Relaxed crystal structures

Mg6As (P4/mmm), relaxed in r2SCAN:
{"group": "P4/mmm", "cell": {"a": 3.773, "c": 11.624}, "sites": [["Mg", "1a", 0, 0, 0], ["Mg", "1d", 0.5, 0.5, 0.5], ["Mg", "2g", 0, 0, 0.2802], ["Mg", "2h", 0.5, 0.5, 0.1391], ["As", "1b", 0, 0, 0.5]]}

Mg6As (P-3), relaxed in r2SCAN:
{"group": "P-3", "cell": {"a": 8.617, "c": 20.235}, "sites": [["As", "2d", "1/3", "2/3", 0.0868], ["As", "6g", 0.8744, 0.6647, 0.0849], ["Mg", "2d", "2/3", "1/3", 0.0562], ["Mg", "6g", 0.1232, 0.3306, 0.0489], ["Mg", "6g", 0.8125, 0.7642, 0.1995], ["Mg", "6g", 0.534, 0.9197, 0.1816], ["Mg", "2d", "1/3", "2/3", 0.3099], ["Mg", "6g", 0.4855, 0.0963, 0.3119], ["Mg", "6g", 0.1951, 0.2435, 0.3155], ["Mg", "2d", "2/3", "1/3", 0.4377], ["Mg", "6g", 0.8082, 0.7608, 0.4378], ["Mg", "6g", 0.5213, 0.9039, 0.4375]]}

Mg6As (Pmmn), relaxed in r2SCAN:
{"group": "Pmmn", "origin": 1, "cell": {"a": 4.391, "b": 4.453, "c": 66.206}, "sites": [["Mg", "2a", 0, 0, 0.9976], ["As", "2b", 0, 0.5, 0.0228], ["Mg", "2a", 0, 0, 0.0464], ["As", "2b", 0, 0.5, 0.9298], ["Mg", "2a", 0, 0, 0.0956], ["Mg", "2a", 0, 0, 0.91], ["As", "2b", 0, 0.5, 0.1154], ["Mg", "2a", 0, 0, 0.8609], ["As", "2b", 0, 0.5, 0.8369], ["Mg", "2a", 0, 0, 0.1857], ["Mg", "2a", 0, 0, 0.8119], ["Mg", "2b", 0, 0.5, 0.2219], ["Mg", "2b", 0, 0.5, 0.7765], ["Mg", "2a", 0, 0, 0.2576], ["Mg", "2a", 0, 0, 0.7425], ["Mg", "2b", 0, 0.5, 0.2923], ["Mg", "2b", 0, 0.5, 0.7079], ["Mg", "2a", 0, 0, 0.3268], ["Mg", "2a", 0, 0, 0.6732], ["Mg", "2b", 0, 0.5, 0.3615], ["Mg", "2b", 0, 0.5, 0.6386], ["Mg", "2a", 0, 0, 0.3962], ["Mg", "2a", 0, 0, 0.6039], ["Mg", "2b", 0, 0.5, 0.4307], ["Mg", "2b", 0, 0.5, 0.5692], ["Mg", "2a", 0, 0, 0.4654], ["Mg", "2a", 0, 0, 0.5346], ["Mg", "2b", 0, 0.5, 0.5]]}

Mg3As2 (P42/nmc), relaxed in r2SCAN:
{"group": "P4_2/nmc", "origin": 1, "cell": {"a": 4.395, "c": 12.352}, "sites": [["Mg", "2a", 0, 0, 0], ["Mg", "4c", 0, 0, 0.2632], ["As", "4d", 0, 0.5, 0.1277]]}

Mg6As (Pmmn), relaxed in r2SCAN:
{"group": "Pmmn", "origin": 1, "cell": {"a": 4.444, "b": 4.437, "c": 81.579}, "sites": [["Mg", "2a", 0, 0, 0.9978], ["As", "2b", 0, 0.5, 0.0183], ["Mg", "2a", 0, 0, 0.0375], ["As", "2b", 0, 0.5, 0.9433], ["Mg", "2a", 0, 0, 0.0773], ["Mg", "2a", 0, 0, 0.9271], ["As", "2b", 0, 0.5, 0.0935], ["Mg", "2a", 0, 0, 0.8874], ["As", "2b", 0, 0.5, 0.8678], ["Mg", "2a", 0, 0, 0.1492], ["Mg", "2a", 0, 0, 0.8485], ["As", "2b", 0, 0.5, 0.1692], ["Mg", "2a", 0, 0, 0.1932], ["Mg", "2a", 0, 0, 0.8062], ["Mg", "2b", 0, 0.5, 0.2214], ["Mg", "2b", 0, 0.5, 0.7797], ["Mg", "2a", 0, 0, 0.2488], ["Mg", "2a", 0, 0, 0.7512], ["Mg", "2b", 0, 0.5, 0.2766], ["Mg", "2b", 0, 0.5, 0.7234], ["Mg", "2a", 0, 0, 0.3046], ["Mg", "2a", 0, 0, 0.6954], ["Mg", "2b", 0, 0.5, 0.3324], ["Mg", "2b", 0, 0.5, 0.6675], ["Mg", "2a", 0, 0, 0.3604], ["Mg", "2a", 0, 0, 0.6396], ["Mg", "2b", 0, 0.5, 0.3883], ["Mg", "2b", 0, 0.5, 0.6117], ["Mg", "2a", 0, 0, 0.4162], ["Mg", "2a", 0, 0, 0.5838], ["Mg", "2b", 0, 0.5, 0.4442], ["Mg", "2b", 0, 0.5, 0.5558], ["Mg", "2a", 0, 0, 0.4721], ["Mg", "2a", 0, 0, 0.5279], ["Mg", "2b", 0, 0.5, 0.5]]}

Mg6As (P21/m), relaxed in r2SCAN:
{"group": "P2_1/m", "cell": {"a": 6.671, "b": 4.211, "c": 55.873, "beta": 90.68}, "sites": [["As", "2e", 0.2348, 0.25, 0.0116], ["Mg", "2e", 0.6445, 0.25, 0.0112], ["Mg", "2e", 0.0065, 0.75, 0.0332], ["As", "2e", 0.7786, 0.25, 0.0551], ["Mg", "2e", 0.3673, 0.25, 0.0556], ["As", "2e", 0.2472, 0.75, 0.0784], ["Mg", "2e", 0.6587, 0.75, 0.0777], ["Mg", "2e", 0.017, 0.25, 0.1005], ["As", "2e", 0.7873, 0.75, 0.122], ["Mg", "2e", 0.3872, 0.75, 0.1219], ["As", "2e", 0.2657, 0.25, 0.1451], ["Mg", "2e", 0.6694, 0.25, 0.1478], ["Mg", "2e", 0.0338, 0.75, 0.1617], ["Mg", "2e", 0.3441, 0.25, 0.1925], ["Mg", "2e", 0.8352, 0.25, 0.1975], ["Mg", "2e", 0.0951, 0.75, 0.2226], ["Mg", "2e", 0.587, 0.75, 0.2241], ["Mg", "2e", 0.3439, 0.25, 0.2525], ["Mg", "2e", 0.8447, 0.25, 0.253], ["Mg", "2e", 0.0989, 0.75, 0.2815], ["Mg", "2e", 0.5969, 0.75, 0.282], ["Mg", "2e", 0.3513, 0.25, 0.3108], ["Mg", "2e", 0.8515, 0.25, 0.3107], ["Mg", "2e", 0.1048, 0.75, 0.3399], ["Mg", "2e", 0.6053, 0.75, 0.34], ["Mg", "2e", 0.3589, 0.25, 0.369], ["Mg", "2e", 0.8586, 0.25, 0.3692], ["Mg", "2e", 0.1125, 0.75, 0.3981], ["Mg", "2e", 0.6123, 0.75, 0.3981], ["Mg", "2e", 0.366, 0.25, 0.4272], ["Mg", "2e", 0.866, 0.25, 0.4272], ["Mg", "2e", 0.1196, 0.75, 0.4562], ["Mg", "2e", 0.6197, 0.75, 0.4564], ["Mg", "2e", 0.3729, 0.25, 0.4855], ["Mg", "2e", 0.8734, 0.25, 0.4855]]}

Mg6As (R-3), relaxed in r2SCAN:
{"group": "R-3", "cell": {"a": 8.355, "c": 7.438}, "sites": [["As", "3a", 0, 0, 0], ["Mg", "18f", 0.1464, 0.4281, 0.9971]]}

Mg6As (P-1), relaxed in r2SCAN:
{"group": "P-1", "cell": {"a": 6.264, "b": 6.286, "c": 40.899, "alpha": 87.79, "beta": 87.8, "gamma": 89.57}, "sites": [["As", "1a", 0, 0, 0], ["As", "1e", 0.5, 0.5, 0], ["Mg", "2i", 0.7394, 0.2394, 0.0429], ["Mg", "2i", 0.241, 0.7411, 0.036], ["Mg", "2i", 0.7421, 0.7424, 0.0312], ["As", "2i", 0.4855, 0.9596, 0.0736], ["As", "2i", 0.9777, 0.5043, 0.0737], ["Mg", "2i", 0.2237, 0.2242, 0.1055], ["Mg", "2i", 0.222, 0.7226, 0.1122], ["Mg", "2i", 0.7219, 0.7224, 0.1125], ["As", "2i", 0.9754, 0.9647, 0.1484], ["As", "2i", 0.4506, 0.4624, 0.1484], ["Mg", "2i", 0.2022, 0.2026, 0.1916], ["Mg", "2i", 0.7029, 0.2034, 0.1885], ["Mg", "2i", 0.2021, 0.7026, 0.1915], ["Mg", "2i", 0.7016, 0.7022, 0.1931], ["Mg", "2i", 0.9391, 0.9377, 0.249], ["Mg", "2i", 0.4408, 0.9423, 0.2461], ["Mg", "2i", 0.9361, 0.4355, 0.2461], ["Mg", "2i", 0.4364, 0.4385, 0.249], ["Mg", "2i", 0.1741, 0.1743, 0.3037], ["Mg", "2i", 0.674, 0.1743, 0.3038], ["Mg", "2i", 0.174, 0.6743, 0.3038], ["Mg", "2i", 0.674, 0.6744, 0.3035], ["Mg", "2i", 0.9099, 0.91, 0.3597], ["Mg", "2i", 0.4102, 0.9102, 0.3599], ["Mg", "2i", 0.9097, 0.4102, 0.3599], ["Mg", "2i", 0.4102, 0.4105, 0.3597], ["Mg", "2i", 0.1461, 0.1461, 0.4159], ["Mg", "2i", 0.646, 0.1461, 0.416], ["Mg", "2i", 0.146, 0.6461, 0.416], ["Mg", "2i", 0.6459, 0.6461, 0.416], ["Mg", "2i", 0.882, 0.882, 0.4718], ["Mg", "2i", 0.382, 0.882, 0.472], ["Mg", "2i", 0.882, 0.3821, 0.472], ["Mg", "2i", 0.3821, 0.3821, 0.4718]]}

Mg6As (Pm), relaxed in r2SCAN:
{"group": "Pm", "cell": {"a": 6.671, "b": 4.189, "c": 61.869, "beta": 90.18}, "sites": [["As", "1a", 0.234, 0, 0.0102], ["Mg", "1a", 0.6435, 0, 0.0099], ["Mg", "1b", 0.005, 0.5, 0.0298], ["As", "1a", 0.7759, 0, 0.0494], ["Mg", "1a", 0.3649, 0, 0.0499], ["As", "1b", 0.2437, 0.5, 0.0708], ["Mg", "1b", 0.6554, 0.5, 0.0701], ["Mg", "1a", 0.0133, 0, 0.0908], ["As", "1b", 0.7819, 0.5, 0.11], ["Mg", "1b", 0.3818, 0.5, 0.11], ["As", "1a", 0.2591, 0, 0.1312], ["Mg", "1a", 0.6624, 0, 0.1335], ["Mg", "1b", 0.0254, 0.5, 0.1461], ["Mg", "1a", 0.3339, 0, 0.174], ["Mg", "1a", 0.8243, 0, 0.1784], ["Mg", "1b", 0.0829, 0.5, 0.2012], ["Mg", "1b", 0.5739, 0.5, 0.2027], ["Mg", "1a", 0.3288, 0, 0.2284], ["Mg", "1a", 0.8296, 0, 0.2288], ["Mg", "1b", 0.0817, 0.5, 0.2547], ["Mg", "1b", 0.5798, 0.5, 0.2551], ["Mg", "1a", 0.3316, 0, 0.2813], ["Mg", "1a", 0.8318, 0, 0.2813], ["Mg", "1b", 0.0827, 0.5, 0.3078], ["Mg", "1b", 0.5832, 0.5, 0.3078], ["Mg", "1a", 0.3343, 0, 0.334], ["Mg", "1a", 0.8341, 0, 0.3342], ["Mg", "1b", 0.0855, 0.5, 0.3604], ["Mg", "1b", 0.5853, 0.5, 0.3605], ["Mg", "1a", 0.3366, 0, 0.387], ["Mg", "1a", 0.8364, 0, 0.3869], ["Mg", "1b", 0.0876, 0.5, 0.4133], ["Mg", "1b", 0.5877, 0.5, 0.4134], ["Mg", "1a", 0.3388, 0, 0.4397], ["Mg", "1a", 0.8386, 0, 0.4397], ["Mg", "1b", 0.0894, 0.5, 0.4662], ["Mg", "1b", 0.5897, 0.5, 0.4662], ["Mg", "1a", 0.3405, 0, 0.4925], ["Mg", "1a", 0.8403, 0, 0.4926], ["Mg", "1b", 0.0911, 0.5, 0.519], ["Mg", "1b", 0.5915, 0.5, 0.519], ["Mg", "1a", 0.3422, 0, 0.5454], ["Mg", "1a", 0.842, 0, 0.5453], ["Mg", "1b", 0.0927, 0.5, 0.5718], ["Mg", "1b", 0.5933, 0.5, 0.5718], ["Mg", "1a", 0.344, 0, 0.5983], ["Mg", "1a", 0.8439, 0, 0.5982], ["Mg", "1b", 0.0944, 0.5, 0.6246], ["Mg", "1b", 0.5953, 0.5, 0.6245], ["Mg", "1a", 0.3462, 0, 0.6509], ["Mg", "1a", 0.8453, 0, 0.6509], ["Mg", "1b", 0.0966, 0.5, 0.6775], ["Mg", "1b", 0.5966, 0.5, 0.6774], ["Mg", "1a", 0.3469, 0, 0.704], ["Mg", "1a", 0.8471, 0, 0.7038], ["Mg", "1b", 0.0976, 0.5, 0.7303], ["Mg", "1b", 0.5968, 0.5, 0.73], ["Mg", "1a", 0.3422, 0, 0.7575], ["Mg", "1a", 0.8513, 0, 0.7564], ["Mg", "1b", 0.0922, 0.5, 0.7849], ["Mg", "1b", 0.5988, 0.5, 0.7808], ["Mg", "1a", 0.3839, 0, 0.8119], ["As", "1b", 0.1548, 0.5, 0.8284], ["Mg", "1b", 0.7454, 0.5, 0.8253], ["Mg", "1a", -0.0131, 0, 0.8537], ["As", "1b", 0.7399, 0.5, 0.8687], ["Mg", "1b", 0.345, 0.5, 0.8659], ["As", "1a", 0.221, 0, 0.8891], ["Mg", "1a", 0.621, 0, 0.8895], ["Mg", "1b", -0.0155, 0.5, 0.9084], ["As", "1a", 0.757, 0, 0.9287], ["Mg", "1a", 0.345, 0, 0.9291], ["As", "1b", 0.2239, 0.5, 0.9497], ["Mg", "1b", 0.6348, 0.5, 0.9494], ["Mg", "1a", -0.006, 0, 0.9696], ["As", "1b", 0.7655, 0.5, 0.989], ["Mg", "1b", 0.3557, 0.5, 0.9894]]}

Mg6As (P21/m), relaxed in r2SCAN:
{"group": "P2_1/m", "cell": {"a": 7.311, "b": 4.389, "c": 39.601, "beta": 94.28}, "sites": [["Mg", "2e", 0.2479, 0.25, -0.0005], ["As", "2e", 0.5908, 0.25, 0.0398], ["As", "2e", 0.0851, 0.75, 0.0399], ["Mg", "2e", 0.9375, 0.25, 0.0609], ["Mg", "2e", 0.4327, 0.75, 0.0592], ["Mg", "2e", 0.6225, 0.25, 0.1101], ["Mg", "2e", 0.0968, 0.75, 0.1102], ["As", "2e", 0.963, 0.25, 0.1316], ["As", "2e", 0.4488, 0.75, 0.127], ["Mg", "2e", 0.3015, 0.25, 0.1647], ["Mg", "2e", 0.6024, 0.75, 0.1888], ["Mg", "2e", 0.916, 0.25, 0.2003], ["Mg", "2e", 0.2215, 0.75, 0.2228], ["Mg", "2e", 0.5268, 0.25, 0.2383], ["Mg", "2e", 0.8414, 0.75, 0.2557], ["Mg", "2e", 0.1454, 0.25, 0.275], ["Mg", "2e", 0.4574, 0.75, 0.2926], ["Mg", "2e", 0.7633, 0.25, 0.31], ["Mg", "2e", 0.0725, 0.75, 0.3285], ["Mg", "2e", 0.3822, 0.25, 0.3469], ["Mg", "2e", 0.6891, 0.75, 0.3645], ["Mg", "2e", -0.0034, 0.25, 0.3826], ["Mg", "2e", 0.3057, 0.75, 0.401], ["Mg", "2e", 0.6134, 0.25, 0.4189], ["Mg", "2e", 0.9207, 0.75, 0.4368], ["Mg", "2e", 0.2298, 0.25, 0.4549], ["Mg", "2e", 0.5378, 0.75, 0.473], ["Mg", "2e", 0.8458, 0.25, 0.4909]]}

Mg6As (Pm), relaxed in r2SCAN:
{"group": "Pm", "cell": {"a": 7.313, "b": 4.34, "c": 49.516, "beta": 86.58}, "sites": [["Mg", "1a", 0.248, 0, 0], ["Mg", "1b", 0.7512, 0.5, 0.0005], ["As", "1a", 0.5645, 0, 0.0314], ["As", "1b", 0.0622, 0.5, 0.0319], ["Mg", "1a", 0.8944, 0, 0.049], ["Mg", "1b", 0.3927, 0.5, 0.0484], ["Mg", "1a", 0.5401, 0, 0.0872], ["Mg", "1b", 0.0354, 0.5, 0.0879], ["As", "1a", 0.8682, 0, 0.1047], ["As", "1b", 0.368, 0.5, 0.1036], ["Mg", "1a", 0.1919, 0, 0.1357], ["Mg", "1b", 0.6669, 0.5, 0.1366], ["As", "1a", 0.4934, 0, 0.167], ["As", "1b", 0.0053, 0.5, 0.1684], ["Mg", "1a", 0.8361, 0, 0.1789], ["Mg", "1b", 0.3169, 0.5, 0.1919], ["Mg", "1a", 0.5311, 0, 0.2202], ["Mg", "1b", 0.8602, 0.5, 0.2257], ["Mg", "1a", 0.1393, 0, 0.2437], ["Mg", "1b", 0.4288, 0.5, 0.2584], ["Mg", "1a", 0.7385, 0, 0.2714], ["Mg", "1b", 0.0254, 0.5, 0.2864], ["Mg", "1a", 0.3236, 0, 0.3011], ["Mg", "1b", 0.6185, 0.5, 0.3152], ["Mg", "1a", 0.9142, 0, 0.3299], ["Mg", "1b", 0.2082, 0.5, 0.3445], ["Mg", "1a", 0.5032, 0, 0.3586], ["Mg", "1b", 0.7977, 0.5, 0.3733], ["Mg", "1a", 0.0924, 0, 0.3878], ["Mg", "1b", 0.3876, 0.5, 0.4023], ["Mg", "1a", 0.6818, 0, 0.4169], ["Mg", "1b", 0.9768, 0.5, 0.4315], ["Mg", "1a", 0.2707, 0, 0.4459], ["Mg", "1b", 0.5657, 0.5, 0.4604], ["Mg", "1a", 0.8601, 0, 0.4751], ["Mg", "1b", 0.1549, 0.5, 0.4895], ["Mg", "1a", 0.4489, 0, 0.5041], ["Mg", "1b", 0.7438, 0.5, 0.5187], ["Mg", "1a", 0.0383, 0, 0.5332], ["Mg", "1b", 0.3322, 0.5, 0.5476], ["Mg", "1a", 0.6272, 0, 0.5622], ["Mg", "1b", 0.9215, 0.5, 0.5768], ["Mg", "1a", 0.2158, 0, 0.5913], ["Mg", "1b", 0.5103, 0.5, 0.6059], ["Mg", "1a", 0.8052, 0, 0.6204], ["Mg", "1b", 0.0995, 0.5, 0.6348], ["Mg", "1a", 0.3938, 0, 0.6495], ["Mg", "1b", 0.6884, 0.5, 0.6639], ["Mg", "1a", 0.9833, 0, 0.6784], ["Mg", "1b", 0.2784, 0.5, 0.6931], ["Mg", "1a", 0.5729, 0, 0.7077], ["Mg", "1b", 0.8667, 0.5, 0.7217], ["Mg", "1a", 0.1627, 0, 0.7364], ["Mg", "1b", 0.4583, 0.5, 0.7513], ["Mg", "1a", 0.7517, 0, 0.7653], ["Mg", "1b", 0.0503, 0.5, 0.7793], ["Mg", "1a", 0.3401, 0, 0.7951], ["Mg", "1b", 0.6424, 0.5, 0.809], ["Mg", "1a", 0.9356, 0, 0.8214], ["Mg", "1b", 0.2238, 0.5, 0.8395], ["Mg", "1a", 0.5292, 0, 0.849], ["Mg", "1b", 0.8147, 0.5, 0.8684], ["As", "1b", 0.1302, 0.5, 0.8944], ["As", "1a", 0.6408, 0, 0.8981], ["Mg", "1b", 0.4533, 0.5, 0.9119], ["Mg", "1a", 0.9791, 0, 0.912], ["Mg", "1b", 0.1052, 0.5, 0.9514], ["Mg", "1a", 0.6083, 0, 0.9525], ["As", "1b", 0.4351, 0.5, 0.9679], ["As", "1a", 0.9401, 0, 0.9681]]}

Mg6As (Pmm2), relaxed in r2SCAN:
{"group": "Pmm2", "cell": {"a": 4.434, "b": 4.46, "c": 89.458}, "sites": [["Mg", "1a", 0, 0, 0.998], ["Mg", "1d", 0.5, 0.5, 0.002], ["As", "1b", 0, 0.5, 0.0168], ["Mg", "1a", 0, 0, 0.0341], ["As", "1c", 0.5, 0, 0.0517], ["Mg", "1a", 0, 0, 0.0704], ["Mg", "1d", 0.5, 0.5, 0.0662], ["As", "1b", 0, 0.5, 0.0852], ["Mg", "1d", 0.5, 0.5, 0.1023], ["As", "1c", 0.5, 0, 0.1204], ["Mg", "1a", 0, 0, 0.1353], ["Mg", "1d", 0.5, 0.5, 0.1373], ["As", "1b", 0, 0.5, 0.1547], ["Mg", "1a", 0, 0, 0.1734], ["Mg", "1d", 0.5, 0.5, 0.174], ["As", "1c", 0.5, 0, 0.1895], ["Mg", "1a", 0, 0, 0.2136], ["Mg", "1d", 0.5, 0.5, 0.2138], ["Mg", "1b", 0, 0.5, 0.2381], ["Mg", "1c", 0.5, 0, 0.2387], ["Mg", "1a", 0, 0, 0.2636], ["Mg", "1d", 0.5, 0.5, 0.2636], ["Mg", "1b", 0, 0.5, 0.289], ["Mg", "1c", 0.5, 0, 0.289], ["Mg", "1a", 0, 0, 0.3145], ["Mg", "1d", 0.5, 0.5, 0.3144], ["Mg", "1b", 0, 0.5, 0.3399], ["Mg", "1c", 0.5, 0, 0.3399], ["Mg", "1a", 0, 0, 0.3654], ["Mg", "1d", 0.5, 0.5, 0.3654], ["Mg", "1b", 0, 0.5, 0.3909], ["Mg", "1c", 0.5, 0, 0.3909], ["Mg", "1a", 0, 0, 0.4165], ["Mg", "1d", 0.5, 0.5, 0.4165], ["Mg", "1b", 0, 0.5, 0.4419], ["Mg", "1c", 0.5, 0, 0.442], ["Mg", "1a", 0, 0, 0.4675], ["Mg", "1d", 0.5, 0.5, 0.4675], ["Mg", "1b", 0, 0.5, 0.493], ["Mg", "1c", 0.5, 0, 0.493], ["Mg", "1a", 0, 0, 0.5185], ["Mg", "1d", 0.5, 0.5, 0.5185], ["Mg", "1b", 0, 0.5, 0.544], ["Mg", "1c", 0.5, 0, 0.544], ["Mg", "1a", 0, 0, 0.5695], ["Mg", "1d", 0.5, 0.5, 0.5695], ["Mg", "1b", 0, 0.5, 0.5951], ["Mg", "1c", 0.5, 0, 0.595], ["Mg", "1a", 0, 0, 0.6205], ["Mg", "1d", 0.5, 0.5, 0.6205], ["Mg", "1b", 0, 0.5, 0.6461], ["Mg", "1c", 0.5, 0, 0.6461], ["Mg", "1a", 0, 0, 0.6716], ["Mg", "1d", 0.5, 0.5, 0.6716], ["Mg", "1b", 0, 0.5, 0.697], ["Mg", "1c", 0.5, 0, 0.6971], ["Mg", "1a", 0, 0, 0.7225], ["Mg", "1d", 0.5, 0.5, 0.7225], ["Mg", "1b", 0, 0.5, 0.748], ["Mg", "1c", 0.5, 0, 0.748], ["Mg", "1a", 0, 0, 0.7734], ["Mg", "1d", 0.5, 0.5, 0.7734], ["Mg", "1b", 0, 0.5, 0.7993], ["Mg", "1c", 0.5, 0, 0.7983], ["Mg", "1a", 0, 0, 0.8234], ["Mg", "1d", 0.5, 0.5, 0.824], ["As", "1c", 0.5, 0, 0.8459], ["Mg", "1a", 0, 0, 0.8621], ["Mg", "1d", 0.5, 0.5, 0.8641], ["As", "1b", 0, 0.5, 0.8797], ["Mg", "1a", 0, 0, 0.8975], ["As", "1c", 0.5, 0, 0.9149], ["Mg", "1d", 0.5, 0.5, 0.9295], ["Mg", "1a", 0, 0, 0.9337], ["As", "1b", 0, 0.5, 0.9483], ["Mg", "1d", 0.5, 0.5, 0.9658], ["As", "1c", 0.5, 0, 0.9833]]}

Mg6As (C2/m), relaxed in r2SCAN:
{"group": "C2/m", "cell": {"a": 111.686, "b": 4.175, "c": 6.641, "beta": 89.6}, "sites": [["As", "4i", 0.2562, 0, 0.2348], ["Mg", "4i", 0.2556, 0, 0.6445], ["Mg", "4i", 0.7667, 0, 0.0031], ["As", "4i", 0.2774, 0, 0.7759], ["Mg", "4i", 0.2782, 0, 0.3647], ["As", "4i", 0.7903, 0, 0.249], ["Mg", "4i", 0.7894, 0, 0.6536], ["Mg", "4i", 0.2993, 0, 0.003], ["As", "4i", 0.8109, 0, 0.7968], ["Mg", "4i", 0.8126, 0, 0.3803], ["As", "4i", 0.3269, 0, 0.2872], ["Mg", "4i", 0.3245, 0, 0.7108], ["Mg", "4i", 0.8362, 0, 0.0047], ["Mg", "4i", 0.8403, 0, 0.5035], ["Mg", "4i", 0.3533, 0, 0.2511], ["Mg", "4i", 0.3528, 0, 0.7681], ["Mg", "4i", 0.8674, 0, 0.0112], ["Mg", "4i", 0.8678, 0, 0.5113], ["Mg", "4i", 0.3826, 0, 0.26], ["Mg", "4i", 0.3823, 0, 0.7619], ["Mg", "4i", 0.8971, 0, 0.0093], ["Mg", "4i", 0.8971, 0, 0.5113], ["Mg", "4i", 0.4118, 0, 0.2594], ["Mg", "4i", 0.4119, 0, 0.7594], ["Mg", "4i", 0.9266, 0, 0.0079], ["Mg", "4i", 0.9266, 0, 0.5081], ["Mg", "4i", 0.4413, 0, 0.2565], ["Mg", "4i", 0.4413, 0, 0.7565], ["Mg", "4i", 0.9559, 0, 0.0051], ["Mg", "4i", 0.9559, 0, 0.5049], ["Mg", "4i", 0.4707, 0, 0.2534], ["Mg", "4i", 0.4706, 0, 0.7534], ["Mg", "4i", 0.9853, 0, 0.0017], ["Mg", "4i", 0.9853, 0, 0.5017], ["Mg", "4i", 0.5, 0, 0.2501]]}

Mg6As (Cmcm), relaxed in r2SCAN:
{"group": "Cmcm", "cell": {"a": 4.432, "b": 97.92, "c": 4.435}, "sites": [["Mg", "4c", 0, 0.0116, 0.25], ["Mg", "4c", 0, 0.0584, 0.25], ["Mg", "4c", 0, 0.1051, 0.25], ["Mg", "4c", 0, 0.1511, 0.25], ["Mg", "4c", 0, 0.1863, 0.25], ["Mg", "4c", 0, 0.2187, 0.25], ["Mg", "4c", 0, 0.2518, 0.25], ["Mg", "4c", 0, 0.3118, 0.25], ["Mg", "4c", 0, 0.3485, 0.25], ["Mg", "4c", 0, 0.3949, 0.25], ["Mg", "4c", 0, 0.4416, 0.25], ["Mg", "4c", 0, 0.4883, 0.25], ["Mg", "4c", 0, 0.535, 0.25], ["Mg", "4c", 0, 0.5817, 0.25], ["Mg", "4c", 0, 0.6289, 0.25], ["Mg", "4c", 0, 0.872, 0.25], ["Mg", "4c", 0, 0.9182, 0.25], ["Mg", "4c", 0, 0.9649, 0.25], ["As", "4c", 0, 0.7024, 0.25], ["As", "4c", 0, 0.7653, 0.25], ["As", "4c", 0, 0.8285, 0.25]]}
